Relaxed structures from a DFT study of an adlayer of CN on Ni(111)

They can include metastable forms and reference structures, such as a clean host or a free molecule. Learned potentials proposed many of the starting structures, and made any amorphous part.

A slab (CNNi64, net moment 39.3 μB), relaxed in rev-vdW-DF2 with the first 32 atoms held:
66
Lattice="9.8909 0 0 -4.9455 8.5658 0 0 0 22.5" pbc="T T F"
Ni 0 0 6
Ni 2.473 0 6
Ni 4.946 0 6
Ni 7.418 0 6
Ni -1.236 2.141 6
Ni 1.236 2.141 6
Ni 3.709 2.141 6
Ni 6.182 2.141 6
Ni -2.473 4.283 6
Ni 0 4.283 6
Ni 2.473 4.283 6
Ni 4.946 4.283 6
Ni -3.709 6.424 6
Ni -1.236 6.424 6
Ni 1.236 6.424 6
Ni 3.709 6.424 6
Ni 0 1.428 8.019
Ni 2.473 1.428 8.019
Ni 4.946 1.428 8.019
Ni 7.418 1.428 8.019
Ni -1.236 3.569 8.019
Ni 1.236 3.569 8.019
Ni 3.709 3.569 8.019
Ni 6.182 3.569 8.019
Ni -2.473 5.71 8.019
Ni 0 5.71 8.019
Ni 2.473 5.71 8.019
Ni 4.946 5.71 8.019
Ni -3.709 7.852 8.019
Ni -1.236 7.852 8.019
Ni 1.236 7.852 8.019
Ni 3.709 7.852 8.019
Ni 1.241 0.705 10.024
Ni 3.718 0.71 10.021
Ni 6.186 0.722 10.015
Ni 8.655 0.711 10.022
Ni 4.947 2.863 10.025
Ni 7.425 2.863 10.025
Ni -1.227 4.985 10.029
Ni 1.241 4.987 10.031
Ni 3.71 4.986 10.029
Ni -2.47 7.128 10.036
Ni 0.005 7.135 10.024
Ni 2.478 7.136 10.025
Ni 4.954 7.129 10.035
Ni 0.02 2.838 10.059
Ni 2.46 2.836 10.058
Ni 6.187 5.028 10.073
Ni 3.755 2.161 12.02
Ni 6.186 2.152 12.021
Ni 8.618 2.162 12.019
Ni -2.466 4.289 12.034
Ni 0.012 4.266 12.032
Ni 2.473 4.264 12.031
Ni 4.95 4.289 12.034
Ni -1.185 6.386 12.015
Ni 1.243 6.406 12.029
Ni 3.672 6.387 12.014
Ni -2.328 8.551 12.007
Ni 0.05 8.561 12.012
Ni 2.435 8.565 12.012
Ni 4.815 8.553 12.007
Ni 1.242 2.112 12.188
Ni -3.702 6.43 12.18
C 1.243 0.622 13.307
N -3.703 7.948 13.477

A slab (CNNi64, net moment 39.3 μB), relaxed in rev-vdW-DF2 with the first 32 atoms held:
66
Lattice="9.8909 0 0 -4.9455 8.5658 0 0 0 22.5" pbc="T T F"
Ni 0 0 6
Ni 2.473 0 6
Ni 4.946 0 6
Ni 7.418 0 6
Ni -1.236 2.141 6
Ni 1.236 2.141 6
Ni 3.709 2.141 6
Ni 6.182 2.141 6
Ni -2.473 4.283 6
Ni 0 4.283 6
Ni 2.473 4.283 6
Ni 4.946 4.283 6
Ni -3.709 6.424 6
Ni -1.236 6.424 6
Ni 1.236 6.424 6
Ni 3.709 6.424 6
Ni 0 1.428 8.019
Ni 2.473 1.428 8.019
Ni 4.946 1.428 8.019
Ni 7.418 1.428 8.019
Ni -1.236 3.569 8.019
Ni 1.236 3.569 8.019
Ni 3.709 3.569 8.019
Ni 6.182 3.569 8.019
Ni -2.473 5.71 8.019
Ni 0 5.71 8.019
Ni 2.473 5.71 8.019
Ni 4.946 5.71 8.019
Ni -3.709 7.852 8.019
Ni -1.236 7.852 8.019
Ni 1.236 7.852 8.019
Ni 3.709 7.852 8.019
Ni 1.247 0.715 10.031
Ni 6.192 0.706 10.018
Ni 8.661 0.713 10.027
Ni 0.011 2.853 10.031
Ni 4.954 2.855 10.025
Ni 7.424 2.854 10.039
Ni 1.229 4.989 10.021
Ni 3.71 5.001 10.017
Ni 6.188 4.993 10.037
Ni -2.465 7.14 10.03
Ni -0.007 7.129 10.022
Ni 2.469 7.131 10.016
Ni 4.953 7.136 10.027
Ni 3.721 0.734 10.061
Ni 2.499 2.848 10.061
Ni -1.261 4.976 10.07
Ni 0.019 0.003 12.028
Ni 2.49 0.012 12.032
Ni 6.223 2.019 12.015
Ni -1.188 2.12 12.022
Ni 1.26 2.139 12.034
Ni 0.007 4.276 12.03
Ni 2.434 4.307 12.015
Ni 4.865 4.369 12.012
Ni -1.233 6.423 12.03
Ni 1.233 6.417 12.02
Ni -3.697 6.465 12.021
Ni 3.695 6.453 12.01
Ni 0.008 8.512 12.015
Ni 2.499 8.531 12.01
Ni 3.746 2.157 12.183
Ni -2.451 4.288 12.174
C 6.174 3.557 13.314
N 5.109 2.943 13.523

A slab (CNNi64, net moment 39.3 μB), relaxed in rev-vdW-DF2 with the first 32 atoms held:
66
Lattice="9.8909 0 0 -4.9455 8.5658 0 0 0 22.5" pbc="T T F"
Ni 0 0 6
Ni 2.473 0 6
Ni 4.946 0 6
Ni 7.418 0 6
Ni -1.236 2.141 6
Ni 1.236 2.141 6
Ni 3.709 2.141 6
Ni 6.182 2.141 6
Ni -2.473 4.283 6
Ni 0 4.283 6
Ni 2.473 4.283 6
Ni 4.946 4.283 6
Ni -3.709 6.424 6
Ni -1.236 6.424 6
Ni 1.236 6.424 6
Ni 3.709 6.424 6
Ni 0 1.428 8.019
Ni 2.473 1.428 8.019
Ni 4.946 1.428 8.019
Ni 7.418 1.428 8.019
Ni -1.236 3.569 8.019
Ni 1.236 3.569 8.019
Ni 3.709 3.569 8.019
Ni 6.182 3.569 8.019
Ni -2.473 5.71 8.019
Ni 0 5.71 8.019
Ni 2.473 5.71 8.019
Ni 4.946 5.71 8.019
Ni -3.709 7.852 8.019
Ni -1.236 7.852 8.019
Ni 1.236 7.852 8.019
Ni 3.709 7.852 8.019
Ni 1.243 0.713 10.027
Ni 3.72 0.715 10.031
Ni 8.665 0.706 10.017
Ni 0.006 2.854 10.039
Ni 2.484 2.853 10.031
Ni 7.426 2.855 10.025
Ni -1.23 4.993 10.037
Ni 3.702 4.989 10.021
Ni 6.182 5.001 10.017
Ni -2.466 7.136 10.027
Ni 0.008 7.14 10.03
Ni 2.466 7.129 10.022
Ni 4.942 7.131 10.016
Ni 6.194 0.734 10.061
Ni 4.972 2.848 10.061
Ni 1.211 4.976 10.07
Ni 2.492 0.003 12.028
Ni 4.962 0.012 12.032
Ni 8.695 2.018 12.015
Ni 1.285 2.12 12.022
Ni 3.733 2.139 12.034
Ni 2.479 4.276 12.031
Ni 4.907 4.307 12.015
Ni 7.337 4.369 12.012
Ni 1.239 6.423 12.03
Ni 3.705 6.417 12.02
Ni -3.723 6.453 12.01
Ni -1.224 6.464 12.021
Ni -4.919 8.531 12.01
Ni 2.481 8.512 12.015
Ni 6.218 2.157 12.184
Ni 0.021 4.288 12.174
C -1.246 3.557 13.313
N 7.58 2.942 13.523

A slab (CNNi64, net moment 39.4 μB), relaxed in rev-vdW-DF2 with the first 32 atoms held:
66
Lattice="9.8909 0 0 -4.9455 8.5658 0 0 0 22.5" pbc="T T F"
Ni 0 0 6
Ni 2.473 0 6
Ni 4.946 0 6
Ni 7.418 0 6
Ni -1.236 2.141 6
Ni 1.236 2.141 6
Ni 3.709 2.141 6
Ni 6.182 2.141 6
Ni -2.473 4.283 6
Ni 0 4.283 6
Ni 2.473 4.283 6
Ni 4.946 4.283 6
Ni -3.709 6.424 6
Ni -1.236 6.424 6
Ni 1.236 6.424 6
Ni 3.709 6.424 6
Ni 0 1.428 8.019
Ni 2.473 1.428 8.019
Ni 4.946 1.428 8.019
Ni 7.418 1.428 8.019
Ni -1.236 3.569 8.019
Ni 1.236 3.569 8.019
Ni 3.709 3.569 8.019
Ni 6.182 3.569 8.019
Ni -2.473 5.71 8.019
Ni 0 5.71 8.019
Ni 2.473 5.71 8.019
Ni 4.946 5.71 8.019
Ni -3.709 7.852 8.019
Ni -1.236 7.852 8.019
Ni 1.236 7.852 8.019
Ni 3.709 7.852 8.019
Ni 1.238 0.709 10.023
Ni 3.714 0.704 10.025
Ni 6.191 0.708 10.022
Ni 8.66 0.721 10.015
Ni 0.007 2.861 10.025
Ni 7.42 2.862 10.025
Ni 1.246 4.984 10.029
Ni 3.714 4.985 10.031
Ni 6.183 4.984 10.029
Ni -2.464 7.127 10.035
Ni 0.003 7.127 10.037
Ni 2.478 7.133 10.024
Ni 4.951 7.134 10.025
Ni 2.493 2.836 10.059
Ni 4.933 2.834 10.059
Ni -1.231 5.026 10.073
Ni -1.232 2.151 12.021
Ni 1.2 2.161 12.019
Ni 6.228 2.159 12.02
Ni -2.468 4.288 12.033
Ni 0.007 4.288 12.034
Ni 2.485 4.264 12.032
Ni 4.946 4.263 12.031
Ni 1.288 6.385 12.015
Ni 3.716 6.405 12.028
Ni 6.145 6.386 12.014
Ni 0.144 8.55 12.008
Ni -2.602 8.551 12.008
Ni 2.523 8.56 12.012
Ni 4.909 8.563 12.012
Ni 3.715 2.111 12.19
Ni -1.229 6.428 12.181
C 3.717 0.62 13.311
N -1.23 7.946 13.481

A slab (CNNi64, net moment 39.2 μB), relaxed in rev-vdW-DF2 with the first 32 atoms held:
66
Lattice="9.8909 0 0 -4.9455 8.5658 0 0 0 22.5" pbc="T T F"
Ni 0 0 6
Ni 2.473 0 6
Ni 4.946 0 6
Ni 7.418 0 6
Ni -1.236 2.141 6
Ni 1.236 2.141 6
Ni 3.709 2.141 6
Ni 6.182 2.141 6
Ni -2.473 4.283 6
Ni 0 4.283 6
Ni 2.473 4.283 6
Ni 4.946 4.283 6
Ni -3.709 6.424 6
Ni -1.236 6.424 6
Ni 1.236 6.424 6
Ni 3.709 6.424 6
Ni 0 1.428 8.019
Ni 2.473 1.428 8.019
Ni 4.946 1.428 8.019
Ni 7.418 1.428 8.019
Ni -1.236 3.569 8.019
Ni 1.236 3.569 8.019
Ni 3.709 3.569 8.019
Ni 6.182 3.569 8.019
Ni -2.473 5.71 8.019
Ni 0 5.71 8.019
Ni 2.473 5.71 8.019
Ni 4.946 5.71 8.019
Ni -3.709 7.852 8.019
Ni -1.236 7.852 8.019
Ni 1.236 7.852 8.019
Ni 3.709 7.852 8.019
Ni 3.708 0.715 10.031
Ni 6.184 0.713 10.027
Ni 8.654 0.706 10.017
Ni 0.001 2.855 10.025
Ni 4.944 2.853 10.03
Ni 7.422 2.854 10.037
Ni -1.234 4.994 10.037
Ni 1.243 5.001 10.017
Ni 3.724 4.989 10.021
Ni -2.472 7.141 10.031
Ni 0.002 7.136 10.028
Ni 2.484 7.131 10.017
Ni 4.96 7.129 10.021
Ni 1.234 0.733 10.06
Ni 2.455 2.847 10.06
Ni 6.215 4.977 10.069
Ni 2.468 0.013 12.033
Ni 4.939 0.004 12.029
Ni 8.625 2.022 12.013
Ni 3.696 2.139 12.033
Ni 6.144 2.123 12.021
Ni 2.521 4.305 12.014
Ni 4.95 4.279 12.03
Ni 0.089 4.368 12.014
Ni -3.704 6.423 12.03
Ni 3.721 6.418 12.022
Ni -1.239 6.466 12.021
Ni 1.259 6.453 12.01
Ni 2.459 8.532 12.01
Ni 4.951 8.513 12.014
Ni 1.212 2.156 12.185
Ni 7.409 4.288 12.173
C -1.212 3.554 13.313
N -0.149 2.941 13.53

A slab (C2N2Ni64, net moment 38.8 μB), relaxed in rev-vdW-DF2 with the first 32 atoms held:
68
Lattice="9.8909 0 0 -4.9455 8.5658 0 0 0 22.5" pbc="T T F"
Ni 0 0 6
Ni 2.473 0 6
Ni 4.946 0 6
Ni 7.418 0 6
Ni -1.236 2.141 6
Ni 1.236 2.141 6
Ni 3.709 2.141 6
Ni 6.182 2.141 6
Ni -2.473 4.283 6
Ni 0 4.283 6
Ni 2.473 4.283 6
Ni 4.946 4.283 6
Ni -3.709 6.424 6
Ni -1.236 6.424 6
Ni 1.236 6.424 6
Ni 3.709 6.424 6
Ni 0 1.428 8.019
Ni 2.473 1.428 8.019
Ni 4.946 1.428 8.019
Ni 7.418 1.428 8.019
Ni -1.236 3.569 8.019
Ni 1.236 3.569 8.019
Ni 3.709 3.569 8.019
Ni 6.182 3.569 8.019
Ni -2.473 5.71 8.019
Ni 0 5.71 8.019
Ni 2.473 5.71 8.019
Ni 4.946 5.71 8.019
Ni -3.709 7.852 8.019
Ni -1.236 7.852 8.019
Ni 1.236 7.852 8.019
Ni 3.709 7.852 8.019
Ni 6.185 0.72 10.018
Ni 8.666 0.716 10.029
Ni 0.01 2.839 10.024
Ni 2.482 2.842 10.021
Ni 4.947 2.854 10.011
Ni 3.712 5.003 10.018
Ni 6.193 4.999 10.029
Ni -2.463 7.122 10.024
Ni 0.01 7.125 10.021
Ni 2.475 7.137 10.011
Ni 1.252 0.688 10.059
Ni 3.698 0.693 10.052
Ni 7.417 2.885 10.056
Ni -1.221 4.971 10.059
Ni 1.225 4.976 10.052
Ni 4.945 7.167 10.057
Ni 4.999 0 12.017
Ni 1.395 2.102 12.013
Ni 3.764 2.121 12.014
Ni 6.151 2.145 12.015
Ni 8.53 2.141 12.011
Ni 2.526 4.284 12.018
Ni 4.92 4.258 12.004
Ni -1.077 6.385 12.013
Ni 1.291 6.405 12.014
Ni 3.678 6.428 12.015
Ni 6.057 6.424 12.012
Ni 2.447 8.541 12.004
Ni 9.86 0.025 12.166
Ni 0.071 4.218 12.164
Ni 7.388 4.308 12.166
Ni -2.402 8.5 12.163
C 0.023 2.753 13.316
C -2.448 7.036 13.314
N 0.008 1.515 13.481
N -2.466 5.798 13.48

A slab (C2N2Ni64, net moment 38.8 μB), relaxed in rev-vdW-DF2 with the first 32 atoms held:
68
Lattice="9.8909 0 0 -4.9455 8.5658 0 0 0 22.5" pbc="T T F"
Ni 0 0 6
Ni 2.473 0 6
Ni 4.946 0 6
Ni 7.418 0 6
Ni -1.236 2.141 6
Ni 1.236 2.141 6
Ni 3.709 2.141 6
Ni 6.182 2.141 6
Ni -2.473 4.283 6
Ni 0 4.283 6
Ni 2.473 4.283 6
Ni 4.946 4.283 6
Ni -3.709 6.424 6
Ni -1.236 6.424 6
Ni 1.236 6.424 6
Ni 3.709 6.424 6
Ni 0 1.428 8.019
Ni 2.473 1.428 8.019
Ni 4.946 1.428 8.019
Ni 7.418 1.428 8.019
Ni -1.236 3.569 8.019
Ni 1.236 3.569 8.019
Ni 3.709 3.569 8.019
Ni 6.182 3.569 8.019
Ni -2.473 5.71 8.019
Ni 0 5.71 8.019
Ni 2.473 5.71 8.019
Ni 4.946 5.71 8.019
Ni -3.709 7.852 8.019
Ni -1.236 7.852 8.019
Ni 1.236 7.852 8.019
Ni 3.709 7.852 8.019
Ni 3.712 0.717 10.022
Ni 6.19 0.719 10.034
Ni 8.664 0.707 10.013
Ni -0.005 2.845 10.021
Ni 2.453 2.853 10.045
Ni 4.952 2.852 10.035
Ni -1.243 4.991 10.027
Ni 1.232 4.994 10.001
Ni 3.725 4.988 10.013
Ni 0.005 7.133 10.019
Ni 2.486 7.131 10.006
Ni 4.966 7.133 10.019
Ni 1.256 0.727 10.09
Ni 7.394 2.84 10.073
Ni 6.219 4.984 10.063
Ni -2.467 7.162 10.054
Ni 8.614 2.013 12.016
Ni 3.635 2.253 12.009
Ni 2.5 4.34 11.994
Ni 4.953 4.325 12.014
Ni 0.077 4.357 12.001
Ni -3.696 6.428 12.029
Ni -1.238 6.413 12.009
Ni 1.29 6.414 11.991
Ni 3.738 6.42 12.021
Ni 0.069 8.455 12.006
Ni 2.511 8.501 11.996
Ni 4.963 8.512 12.016
Ni 2.485 0.012 12.183
Ni 6.135 2.11 12.165
Ni 1.17 2.173 12.174
Ni 7.396 4.282 12.168
C 3.764 0.749 13.315
C -1.233 3.553 13.312
N 4.84 1.361 13.491
N -0.169 2.946 13.538

A slab (C2N2Ni64, net moment 38.8 μB), relaxed in rev-vdW-DF2 with the first 32 atoms held:
68
Lattice="9.8909 0 0 -4.9455 8.5658 0 0 0 22.5" pbc="T T F"
Ni 0 0 6
Ni 2.473 0 6
Ni 4.946 0 6
Ni 7.418 0 6
Ni -1.236 2.141 6
Ni 1.236 2.141 6
Ni 3.709 2.141 6
Ni 6.182 2.141 6
Ni -2.473 4.283 6
Ni 0 4.283 6
Ni 2.473 4.283 6
Ni 4.946 4.283 6
Ni -3.709 6.424 6
Ni -1.236 6.424 6
Ni 1.236 6.424 6
Ni 3.709 6.424 6
Ni 0 1.428 8.019
Ni 2.473 1.428 8.019
Ni 4.946 1.428 8.019
Ni 7.418 1.428 8.019
Ni -1.236 3.569 8.019
Ni 1.236 3.569 8.019
Ni 3.709 3.569 8.019
Ni 6.182 3.569 8.019
Ni -2.473 5.71 8.019
Ni 0 5.71 8.019
Ni 2.473 5.71 8.019
Ni 4.946 5.71 8.019
Ni -3.709 7.852 8.019
Ni -1.236 7.852 8.019
Ni 1.236 7.852 8.019
Ni 3.709 7.852 8.019
Ni 1.232 0.723 10.022
Ni 3.715 0.722 10.016
Ni 6.199 0.692 10.045
Ni -0.019 2.836 10.05
Ni 7.418 2.848 10.024
Ni 4.951 2.85 10.033
Ni -1.231 4.995 10.019
Ni 1.251 4.983 10.025
Ni 6.18 4.992 10.033
Ni -2.468 7.147 10.005
Ni 0.011 7.128 10.008
Ni 2.488 7.128 10.023
Ni 4.949 7.14 10.02
Ni 8.637 0.716 10.09
Ni 2.469 2.885 10.067
Ni 3.736 4.969 10.074
Ni 0.045 0.026 12.022
Ni 2.47 0.02 12.022
Ni 6.129 2.011 12.009
Ni 1.233 2.143 12.033
Ni 3.673 2.126 12.017
Ni 0.011 4.264 11.998
Ni -2.402 4.382 12.013
Ni 1.12 6.407 11.999
Ni 3.869 6.399 12.017
Ni -3.657 6.476 11.996
Ni -1.254 6.465 11.993
Ni -0.057 8.549 12
Ni 8.648 2.131 12.185
Ni 5.014 4.235 12.151
Ni 2.489 4.278 12.178
Ni 2.487 8.487 12.187
C 7.369 2.866 13.319
C 2.484 7.009 13.324
N 6.301 3.487 13.503
N 2.5 5.771 13.485

A slab (C2N2Ni64, net moment 39 μB), relaxed in rev-vdW-DF2 with the first 32 atoms held:
68
Lattice="9.8909 0 0 -4.9455 8.5658 0 0 0 22.5" pbc="T T F"
Ni 0 0 6
Ni 2.473 0 6
Ni 4.946 0 6
Ni 7.418 0 6
Ni -1.236 2.141 6
Ni 1.236 2.141 6
Ni 3.709 2.141 6
Ni 6.182 2.141 6
Ni -2.473 4.283 6
Ni 0 4.283 6
Ni 2.473 4.283 6
Ni 4.946 4.283 6
Ni -3.709 6.424 6
Ni -1.236 6.424 6
Ni 1.236 6.424 6
Ni 3.709 6.424 6
Ni 0 1.428 8.019
Ni 2.473 1.428 8.019
Ni 4.946 1.428 8.019
Ni 7.418 1.428 8.019
Ni -1.236 3.569 8.019
Ni 1.236 3.569 8.019
Ni 3.709 3.569 8.019
Ni 6.182 3.569 8.019
Ni -2.473 5.71 8.019
Ni 0 5.71 8.019
Ni 2.473 5.71 8.019
Ni 4.946 5.71 8.019
Ni -3.709 7.852 8.019
Ni -1.236 7.852 8.019
Ni 1.236 7.852 8.019
Ni 3.709 7.852 8.019
Ni 1.228 0.72 10.031
Ni 3.715 0.725 10.017
Ni 6.209 0.693 10.048
Ni 4.964 2.841 10.013
Ni 7.434 2.842 10.023
Ni -0.004 2.852 10.026
Ni 1.241 4.99 10.035
Ni 3.711 4.985 10.025
Ni 6.188 4.991 10.013
Ni -2.47 7.149 10.012
Ni -0.019 7.131 10.045
Ni 2.468 7.133 10.016
Ni 4.951 7.138 10.023
Ni 8.67 0.678 10.105
Ni 2.477 2.884 10.064
Ni -1.234 5.018 10.053
Ni 4.954 0.046 12.008
Ni 2.536 0.131 12.002
Ni -1.227 2.126 12.038
Ni 6.204 2.124 12.023
Ni 1.233 2.202 12.019
Ni 3.741 2.188 12.016
Ni 4.978 4.222 11.998
Ni 7.427 4.22 12.016
Ni -0.04 4.26 12.019
Ni 6.16 6.314 11.986
Ni 1.105 6.413 12.006
Ni 3.79 6.396 11.976
Ni 0.054 0.018 12.17
Ni 2.472 4.296 12.185
Ni -1.282 6.431 12.171
Ni 2.484 8.545 12.188
C 2.461 7.064 13.316
C -2.536 7.19 13.317
N 2.47 5.826 13.492
N -3.601 7.812 13.497

A slab (C3N3Ni64, net moment 38.4 μB), relaxed in rev-vdW-DF2 with the first 32 atoms held:
70
Lattice="9.8909 0 0 -4.9455 8.5658 0 0 0 22.5" pbc="T T F"
Ni 0 0 6
Ni 2.473 0 6
Ni 4.946 0 6
Ni 7.418 0 6
Ni -1.236 2.141 6
Ni 1.236 2.141 6
Ni 3.709 2.141 6
Ni 6.182 2.141 6
Ni -2.473 4.283 6
Ni 0 4.283 6
Ni 2.473 4.283 6
Ni 4.946 4.283 6
Ni -3.709 6.424 6
Ni -1.236 6.424 6
Ni 1.236 6.424 6
Ni 3.709 6.424 6
Ni 0 1.428 8.019
Ni 2.473 1.428 8.019
Ni 4.946 1.428 8.019
Ni 7.418 1.428 8.019
Ni -1.236 3.569 8.019
Ni 1.236 3.569 8.019
Ni 3.709 3.569 8.019
Ni 6.182 3.569 8.019
Ni -2.473 5.71 8.019
Ni 0 5.71 8.019
Ni 2.473 5.71 8.019
Ni 4.946 5.71 8.019
Ni -3.709 7.852 8.019
Ni -1.236 7.852 8.019
Ni 1.236 7.852 8.019
Ni 3.709 7.852 8.019
Ni 1.235 0.702 9.998
Ni 3.713 0.722 9.999
Ni 6.184 0.737 10.04
Ni 8.643 0.71 10.019
Ni -0.014 2.834 10.039
Ni 2.474 2.869 10.021
Ni 4.957 2.868 10.019
Ni -1.221 4.979 10.018
Ni 6.211 4.983 10.039
Ni -2.456 7.13 10
Ni 0.022 7.13 10.02
Ni 4.939 7.123 10.02
Ni 7.424 2.853 10.126
Ni 1.268 4.98 10.068
Ni 3.713 5.023 10.067
Ni 2.453 7.119 10.065
Ni 4.915 0 11.981
Ni 1.263 2.097 11.981
Ni 3.662 2.05 11.996
Ni 0.088 4.151 12.011
Ni 5.025 4.407 12.011
Ni -3.674 6.451 11.981
Ni -1.274 6.511 11.996
Ni -4.832 8.554 11.995
Ni -2.463 8.559 11.974
Ni 2.335 8.557 12.012
Ni 8.656 2.073 12.182
Ni 6.142 2.175 12.18
Ni -2.405 4.299 12.179
Ni 2.538 4.257 12.151
Ni 1.201 6.38 12.151
Ni 3.708 6.476 12.152
C 8.653 0.609 13.332
C 4.877 2.912 13.33
C -1.136 5.025 13.331
N 3.816 3.544 13.507
N -0.06 5.632 13.502
N 3.687 7.939 13.5

A slab (C3N3Ni64, net moment 38.3 μB), relaxed in rev-vdW-DF2 with the first 32 atoms held:
70
Lattice="9.8909 0 0 -4.9455 8.5658 0 0 0 22.5" pbc="T T F"
Ni 0 0 6
Ni 2.473 0 6
Ni 4.946 0 6
Ni 7.418 0 6
Ni -1.236 2.141 6
Ni 1.236 2.141 6
Ni 3.709 2.141 6
Ni 6.182 2.141 6
Ni -2.473 4.283 6
Ni 0 4.283 6
Ni 2.473 4.283 6
Ni 4.946 4.283 6
Ni -3.709 6.424 6
Ni -1.236 6.424 6
Ni 1.236 6.424 6
Ni 3.709 6.424 6
Ni 0 1.428 8.019
Ni 2.473 1.428 8.019
Ni 4.946 1.428 8.019
Ni 7.418 1.428 8.019
Ni -1.236 3.569 8.019
Ni 1.236 3.569 8.019
Ni 3.709 3.569 8.019
Ni 6.182 3.569 8.019
Ni -2.473 5.71 8.019
Ni 0 5.71 8.019
Ni 2.473 5.71 8.019
Ni 4.946 5.71 8.019
Ni -3.709 7.852 8.019
Ni -1.236 7.852 8.019
Ni 1.236 7.852 8.019
Ni 3.709 7.852 8.019
Ni 1.223 0.706 10.004
Ni 3.71 0.717 10.012
Ni 6.19 0.729 10.004
Ni 8.629 0.701 10.038
Ni 0.027 2.834 10.036
Ni 4.94 2.865 10.03
Ni 7.428 2.883 10.036
Ni -1.218 4.982 10.004
Ni 1.256 4.996 10.03
Ni 3.714 4.994 10.024
Ni -2.471 7.13 10.013
Ni 0.012 7.135 10.011
Ni 4.946 7.122 10.029
Ni 2.485 2.822 10.098
Ni 6.207 5.017 10.097
Ni 2.447 7.143 10.098
Ni -1.228 2.138 11.997
Ni 6.245 2.267 11.996
Ni 0.093 4.165 11.998
Ni 2.531 4.252 12.027
Ni 4.951 4.336 12.028
Ni 3.669 6.391 12.028
Ni -1.259 6.464 11.958
Ni -0.017 8.512 11.956
Ni 4.81 8.544 11.998
Ni -2.412 8.564 11.958
Ni 7.372 0 12.173
Ni 1.269 2.091 12.171
Ni 3.771 2.163 12.174
Ni -2.437 4.322 12.171
Ni 1.24 6.359 12.172
Ni 6.139 6.455 12.173
C 1.215 0.636 13.324
C 6.131 0.77 13.324
C -1.153 5.008 13.326
N 5.062 1.384 13.507
N -0.084 5.628 13.5
N -3.722 7.967 13.501

A slab (C3N3Ni64, net moment 38.4 μB), relaxed in rev-vdW-DF2 with the first 32 atoms held:
70
Lattice="9.8909 0 0 -4.9455 8.5658 0 0 0 22.5" pbc="T T F"
Ni 0 0 6
Ni 2.473 0 6
Ni 4.946 0 6
Ni 7.418 0 6
Ni -1.236 2.141 6
Ni 1.236 2.141 6
Ni 3.709 2.141 6
Ni 6.182 2.141 6
Ni -2.473 4.283 6
Ni 0 4.283 6
Ni 2.473 4.283 6
Ni 4.946 4.283 6
Ni -3.709 6.424 6
Ni -1.236 6.424 6
Ni 1.236 6.424 6
Ni 3.709 6.424 6
Ni 0 1.428 8.019
Ni 2.473 1.428 8.019
Ni 4.946 1.428 8.019
Ni 7.418 1.428 8.019
Ni -1.236 3.569 8.019
Ni 1.236 3.569 8.019
Ni 3.709 3.569 8.019
Ni 6.182 3.569 8.019
Ni -2.473 5.71 8.019
Ni 0 5.71 8.019
Ni 2.473 5.71 8.019
Ni 4.946 5.71 8.019
Ni -3.709 7.852 8.019
Ni -1.236 7.852 8.019
Ni 1.236 7.852 8.019
Ni 3.709 7.852 8.019
Ni 1.23 0.729 10.023
Ni 3.715 0.725 10.012
Ni 7.428 2.842 10.011
Ni 4.953 2.854 10.019
Ni -1.221 4.992 10.011
Ni 1.248 4.991 10.024
Ni 6.189 4.986 10.016
Ni -2.468 7.147 9.998
Ni 2.485 7.132 10.02
Ni 4.949 7.14 10.014
Ni 0.007 7.154 10.032
Ni 6.181 0.684 10.071
Ni 8.631 0.718 10.081
Ni 0.008 2.819 10.098
Ni 2.457 2.884 10.061
Ni 3.737 4.969 10.072
Ni 0.002 0.011 12.002
Ni 6.18 2.049 11.983
Ni 3.739 2.253 11.98
Ni 0.024 4.272 12.007
Ni -2.39 4.362 11.999
Ni -3.674 6.427 11.976
Ni -1.246 6.42 11.98
Ni 1.124 6.427 11.997
Ni 3.857 6.41 12.018
Ni -2.538 8.485 11.991
Ni 5.047 4.277 12.141
Ni 4.877 0.001 12.173
Ni -1.225 2.135 12.194
Ni 1.248 2.144 12.182
Ni 2.486 4.344 12.157
Ni 2.479 8.502 12.179
C 3.618 0.772 13.321
C 7.391 2.87 13.34
C 2.476 7.04 13.33
N 2.568 1.419 13.502
N 6.33 3.501 13.517
N 2.496 5.805 13.503

A slab (C3N3Ni64, net moment 38.4 μB), relaxed in rev-vdW-DF2 with the first 32 atoms held:
70
Lattice="9.8909 0 0 -4.9455 8.5658 0 0 0 22.5" pbc="T T F"
Ni 0 0 6
Ni 2.473 0 6
Ni 4.946 0 6
Ni 7.418 0 6
Ni -1.236 2.141 6
Ni 1.236 2.141 6
Ni 3.709 2.141 6
Ni 6.182 2.141 6
Ni -2.473 4.283 6
Ni 0 4.283 6
Ni 2.473 4.283 6
Ni 4.946 4.283 6
Ni -3.709 6.424 6
Ni -1.236 6.424 6
Ni 1.236 6.424 6
Ni 3.709 6.424 6
Ni 0 1.428 8.019
Ni 2.473 1.428 8.019
Ni 4.946 1.428 8.019
Ni 7.418 1.428 8.019
Ni -1.236 3.569 8.019
Ni 1.236 3.569 8.019
Ni 3.709 3.569 8.019
Ni 6.182 3.569 8.019
Ni -2.473 5.71 8.019
Ni 0 5.71 8.019
Ni 2.473 5.71 8.019
Ni 4.946 5.71 8.019
Ni -3.709 7.852 8.019
Ni -1.236 7.852 8.019
Ni 1.236 7.852 8.019
Ni 3.709 7.852 8.019
Ni 1.209 0.691 10.036
Ni 3.704 0.707 10.008
Ni 6.189 0.74 10.042
Ni 8.649 0.711 10.029
Ni 0.003 2.857 10.023
Ni 2.468 2.859 10.024
Ni 4.947 2.853 10.01
Ni -1.217 4.988 10.019
Ni 3.72 4.995 10.021
Ni 6.209 4.991 10.034
Ni -2.452 7.13 10.01
Ni 0.034 7.128 10.046
Ni 2.452 7.133 10.043
Ni 4.945 7.131 10.022
Ni 7.41 2.863 10.079
Ni 1.28 5.005 10.104
Ni 4.925 0.005 11.989
Ni 7.334 0.053 12.023
Ni 3.651 2.028 12.002
Ni 1.225 2.088 11.996
Ni 8.659 2.123 12.015
Ni 0.095 4.181 12.027
Ni 5.028 4.362 11.983
Ni 3.704 6.366 11.997
Ni -3.691 6.455 11.991
Ni -1.259 6.511 12.007
Ni -2.499 8.549 11.992
Ni 0.024 0.009 12.142
Ni 2.536 4.207 12.145
Ni 6.166 2.163 12.16
Ni -2.417 4.297 12.159
Ni 1.255 6.42 12.351
C 4.905 2.883 13.32
C -1.188 5.008 13.342
C 3.761 7.889 13.343
N 3.837 3.498 13.505
N -0.131 5.61 13.587
N 2.72 7.284 13.63
